Relaxed point defects in VTi2N3 (Immm)

Each is one defect in a periodic cell, named by the atoms that it adds and removes. Nearby atoms may have rearranged, and its site needn't be the most stable one. Unless it was free, the lattice is the bulk crystal's, which may come from another functional.

One interstitial H atom (HN24Ti16V8, net moment 0.5 μB), relaxed in r2SCAN with the lattice free:
49
Lattice="4.4619 -4.4938 -2.0988 -7.4474 -4.4934 -2.1222 -0.0083 8.9963 -4.2345" pbc="T T T"
N -2.957 -2.964 -6.358
N -2.956 -0.007 -6.377
Ti -4.452 1.463 -6.351
Ti -1.498 1.48 -6.367
Ti 1.482 1.489 -6.357
N -5.929 3.009 -6.385
Ti -4.46 -1.473 -6.346
N -0.008 0.002 -6.331
N -2.992 2.975 -6.349
N -0.008 2.98 -6.348
N 3.006 2.988 -6.342
V -4.436 4.542 -6.322
V -1.523 4.494 -6.348
V 1.483 4.484 -6.315
Ti -1.434 -1.492 -6.152
H -6.791 3.087 -5.824
V -5.946 -0.006 -4.276
V -2.974 0.014 -4.264
Ti -0.061 5.835 -4.294
Ti -2.97 -5.932 -4.236
N -4.475 -4.483 -4.232
N -1.491 -4.488 -4.234
Ti -2.996 -3.024 -4.207
Ti -0.006 -3.049 -4.201
N -4.456 -1.512 -4.244
N -1.48 -1.502 -4.188
N 1.484 -1.497 -4.242
V 0.013 0.034 -4.241
V 2.997 0.024 -4.243
N -4.457 1.518 -4.24
N -1.484 1.526 -4.244
N 1.5 1.53 -4.236
Ti -2.958 3.03 -4.215
Ti 0.01 3.023 -4.225
N -1.512 4.471 -4.245
N 1.509 4.483 -4.237
Ti 1.517 -1.472 -2.191
V 4.353 -4.29 -2.135
N -5.955 -2.964 -2.128
N -2.965 -2.96 -2.11
N 0.003 -2.992 -2.108
N 2.93 -2.926 -2.103
Ti -4.464 -1.473 -2.14
Ti -1.48 -1.452 -2.131
N -2.97 0.006 -2.12
N 0.011 0.008 -2.117
Ti -1.494 1.5 -2.114
Ti 1.483 1.48 -2.11
N 0.004 2.987 -2.128
